Relaxed crystal structures

K3LiFeH6 (R-3m), relaxed in r2SCAN:
{"group": "R-3m", "cell": {"a": 10.919, "c": 4.965}, "sites": [["K", "9d", 0.5, 0, 0.5], ["Li", "3b", 0, 0, 0.5], ["Fe", "3a", 0, 0, 0], ["H", "18h", 0.0704, 0.9296, 0.2011]]}

K3MgIrH6 (P312), relaxed in r2SCAN:
{"group": "P312", "cell": {"a": 4.753, "c": 13.931}, "sites": [["Ir", "1a", 0, 0, 0], ["Mg", "1c", "1/3", "2/3", 0], ["K", "2i", "2/3", "1/3", 0.209], ["K", "1b", 0, 0, 0.5], ["H", "6l", 0.28, 1.008, 0.0731]]}

K3PtH6 (P-3m1), relaxed in r2SCAN:
{"group": "P-3m1", "cell": {"a": 5.751, "c": 7.322}, "sites": [["Pt", "1a", 0, 0, 0], ["K", "1b", 0, 0, 0.5], ["K", "2d", "1/3", "2/3", 0.1418], ["H", "6i", 0.1333, 0.8667, 0.8677]]}

K3PtH6 (P-3m1), relaxed in PBEsol:
{"group": "P-3m1", "cell": {"a": 5.739, "c": 7.024}, "sites": [["Pt", "1a", 0, 0, 0], ["K", "1b", 0, 0, 0.5], ["K", "2d", "1/3", "2/3", 0.1418], ["H", "6i", 0.1346, 0.8654, 0.8616]]}

K4PtH6 (R-3m), relaxed in r2SCAN:
{"group": "R-3m", "cell": {"a": 5.74, "c": 30.491}, "sites": [["Pt", "3a", 0, 0, 0], ["K", "6c", 0, 0, 0.117], ["K", "6c", 0, 0, 0.2984], ["H", "18h", 0.1346, 0.8654, 0.0316]]}

K4PtH6 (R-3m), relaxed in r2SCAN:
{"group": "R-3m", "cell": {"a": 5.753, "c": 29.805}, "sites": [["Pt", "3a", 0, 0, 0], ["K", "6c", 0, 0, 0.1185], ["K", "6c", 0, 0, 0.3694], ["H", "18h", 0.1345, 0.8655, 0.9677]]}

K2Na2PtH6 (R-3m), relaxed in r2SCAN:
{"group": "R-3m", "cell": {"a": 5.666, "c": 24.451}, "sites": [["Pt", "3a", 0, 0, 0], ["Na", "6c", 0, 0, 0.1267], ["K", "6c", 0, 0, 0.3823], ["H", "18h", 0.1365, 0.8635, 0.9609]]}

K3MgIrH6 (R-3m), relaxed in r2SCAN:
{"group": "R-3m", "cell": {"a": 12.643, "c": 5.047}, "sites": [["K", "9d", 0.5, 0, 0.5], ["Mg", "3b", 0, 0, 0.5], ["Ir", "3a", 0, 0, 0], ["H", "18h", 0.0637, 0.9363, 0.1879]]}

K3CaIrH6 (P312), relaxed in r2SCAN:
{"group": "P312", "cell": {"a": 5.201, "c": 13.355}, "sites": [["Ir", "1a", 0, 0, 0], ["Ca", "1c", "1/3", "2/3", 0], ["K", "2i", "2/3", "1/3", 0.2077], ["K", "1b", 0, 0, 0.5], ["H", "6l", 0.2545, 1.0098, 0.0781]]}

K3PtH6 (Cmmm), relaxed in r2SCAN:
{"group": "Cmmm", "cell": {"a": 10.854, "b": 10.428, "c": 5.658}, "sites": [["Pt", "2a", 0, 0, 0], ["Pt", "2b", 0.5, 0, 0], ["K", "4e", 0.25, 0.25, 0], ["K", "4h", 0.1893, 0, 0.5], ["K", "4j", 0, 0.3169, 0.5], ["H", "4f", 0.25, 0.25, 0.5], ["H", "4g", 0.1506, 0, 0], ["H", "8n", 0, 0.1116, 0.2033], ["H", "8o", 0.3917, 0, 0.2037]]}

K3PtH6 (I4/mmm), relaxed in r2SCAN:
{"group": "I4/mmm", "cell": {"a": 7.775, "c": 10.339}, "sites": [["K", "4c", 0, 0.5, 0], ["K", "8f", 0.25, 0.25, 0.25], ["Pt", "2a", 0, 0, 0], ["Pt", "2b", 0, 0, 0.5], ["H", "4d", 0, 0.5, 0.25], ["H", "4e", 0, 0, 0.159], ["H", "8h", 0.1487, 0.1487, 0], ["H", "8h", 0.3506, 0.3506, 0]]}
